Relaxed structures: C2/m Ta2Te3(20-1) on Fm-3m Cu(100)

2 cells of Ta2Te3(20-1) on 12 of Cu(100), with [010] along [001]; the film is strained by +4.3% and +1.4% in the plane and −2.0% along its normal. The learned potential PET-MAD placed the film on the substrate, for up to three pairs of terminations. DFT then relaxed up to 6 Å on each side of the interface, with the rest of the substrate held and the rest of the film rigid, and the same atoms of each slab alone.

The interface (84 Cu, 16 Ta and 24 Te atoms), relaxed in r2SCAN+rVV10:
124
Lattice="2.5239 2.5239 0 -15.1436 15.1436 0 0 0 38.4" pbc="T T F"
Cu 0 2.523 7.01
Cu 2.524 2.523 7.01
Cu -2.524 5.047 7.01
Cu 0 5.047 7.01
Cu -5.048 7.571 7.01
Cu -2.524 7.571 7.01
Cu -7.572 10.095 7.01
Cu -5.048 10.095 7.01
Cu -10.096 12.618 7.01
Cu -7.572 12.618 7.01
Cu -12.62 15.142 7.01
Cu -10.096 15.142 7.01
Cu 1.261 1.261 8.728
Cu -1.263 3.784 8.728
Cu 1.261 3.784 8.728
Cu -3.787 6.308 8.728
Cu -1.263 6.308 8.728
Cu -6.311 8.832 8.728
Cu -3.787 8.832 8.728
Cu -8.834 11.356 8.728
Cu -6.311 11.356 8.728
Cu -11.358 13.88 8.728
Cu -8.834 13.88 8.728
Cu -11.358 16.404 8.728
Cu 0.001 0.001 10.505
Cu -2.523 2.525 10.505
Cu 0.001 2.525 10.505
Cu -5.047 5.049 10.505
Cu -2.523 5.049 10.505
Cu -7.571 7.573 10.505
Cu -5.047 7.573 10.505
Cu -10.095 10.097 10.505
Cu -7.571 10.097 10.505
Cu -12.619 12.621 10.505
Cu -10.095 12.62 10.505
Cu -12.619 15.145 10.505
Cu -1.262 1.262 12.259
Cu 1.262 1.262 12.259
Cu -3.786 3.786 12.259
Cu -1.262 3.786 12.259
Cu -6.31 6.31 12.259
Cu -3.786 6.31 12.259
Cu -8.834 8.834 12.259
Cu -6.31 8.834 12.259
Cu -11.358 11.358 12.259
Cu -8.834 11.358 12.259
Cu -13.882 13.882 12.259
Cu -11.358 13.882 12.259
Cu -2.526 2.542 14.032
Cu -0.027 2.543 14.021
Cu 2.511 2.521 14.018
Cu -5.021 5.024 14.025
Cu -2.511 5.05 14.04
Cu -7.568 7.585 14.019
Cu -5.043 7.561 14.018
Cu -7.59 10.123 14.021
Cu -10.097 12.607 14.039
Cu -7.59 12.621 14.031
Cu -12.609 15.138 14.018
Cu -10.072 15.117 14.024
Cu 1.224 1.266 15.752
Cu 1.223 3.808 15.802
Cu -3.763 6.288 15.821
Cu -3.761 8.801 15.764
Cu -8.856 8.873 15.802
Cu -6.315 8.872 15.753
Cu -13.848 13.856 15.762
Cu -11.336 13.858 15.82
Cu -3.742 3.783 15.865
Cu -1.261 3.825 15.862
Cu -8.873 11.357 15.861
Cu -8.831 13.838 15.863
Cu 2.492 2.531 17.424
Cu -7.58 7.606 17.424
Cu -5.028 7.564 17.478
Cu -12.611 15.122 17.475
Cu -0.025 2.522 17.593
Cu -5.025 5.03 17.587
Cu -7.571 10.123 17.594
Cu -10.077 15.12 17.587
Cu -2.483 2.542 17.661
Cu -2.505 5.085 17.656
Cu -10.133 12.601 17.654
Cu -7.591 12.581 17.659
Te -6.391 7.578 19.675
Te -12.641 16.474 19.674
Te -1.221 2.461 20.161
Te -2.497 6.237 20.188
Te -7.521 11.301 20.161
Te -11.296 12.582 20.187
Ta -4.351 8.081 21.482
Ta -13.144 14.432 21.481
Ta 1.203 2.565 21.768
Ta -7.625 8.878 21.769
Ta -0.921 4.696 22.004
Ta -9.756 11.004 22.003
Ta -4.063 5.293 22.335
Ta -10.352 14.147 22.335
Te -6.048 7.256 23.516
Te -12.321 16.128 23.515
Te -0.997 2.244 23.58
Te -7.306 11.08 23.58
Te -2.096 5.874 24.256
Te -10.93 12.184 24.256
Te -5.462 9.19 26.668
Te -14.296 15.5 26.668
Te -0.305 4.028 27.343
Te -9.138 10.338 27.343
Te -4.097 5.307 27.499
Te -10.407 14.141 27.499
Ta -6.001 7.206 28.542
Ta -12.31 16.04 28.542
Ta -0.356 1.557 28.884
Ta -6.666 10.391 28.884
Ta -2.489 3.687 29.202
Ta -8.799 12.521 29.202
Ta -3.153 6.882 29.591
Ta -11.986 13.192 29.591
Te -5.059 8.792 30.635
Te -13.892 15.101 30.635
Te -0.021 3.744 30.746
Te -8.855 10.053 30.746
Te -3.663 4.869 31.456
Te -9.973 13.703 31.456

The strained slab of C2/m Ta2Te3(20-1) alone (16 Ta and 24 Te atoms), relaxed in r2SCAN+rVV10:
40
Lattice="2.5239 2.5239 0 -15.1436 15.1436 0 0 0 25.6" pbc="T T F"
Te -6.409 7.655 6.856
Te -12.719 16.489 6.856
Te -1.216 2.463 7.556
Te -2.474 6.249 7.613
Te -7.526 11.297 7.556
Te -11.308 12.559 7.613
Ta -4.423 8.192 8.749
Ta -13.256 14.502 8.749
Ta 1.268 2.503 9.103
Ta -7.565 8.813 9.103
Ta -0.928 4.7 9.388
Ta -9.762 11.01 9.388
Ta -4.078 5.328 9.691
Ta -10.388 14.162 9.691
Te -6.001 7.246 10.828
Te -12.311 16.08 10.828
Te -0.974 2.222 10.927
Te -7.284 11.056 10.927
Te -2.11 5.887 11.595
Te -10.944 12.197 11.595
Te -5.476 9.203 14.007
Te -14.31 15.513 14.007
Te -0.318 4.041 14.682
Te -9.152 10.351 14.682
Te -4.111 5.32 14.838
Te -10.421 14.154 14.838
Ta -6.014 7.219 15.881
Ta -12.324 16.052 15.881
Ta -0.37 1.57 16.223
Ta -6.68 10.404 16.223
Ta -2.503 3.7 16.541
Ta -8.813 12.534 16.541
Ta -3.166 6.895 16.93
Ta -12 13.205 16.93
Te -5.072 8.805 17.975
Te -13.906 15.114 17.975
Te -0.035 3.757 18.085
Te -8.869 10.066 18.085
Te -3.677 4.882 18.795
Te -9.986 13.716 18.795
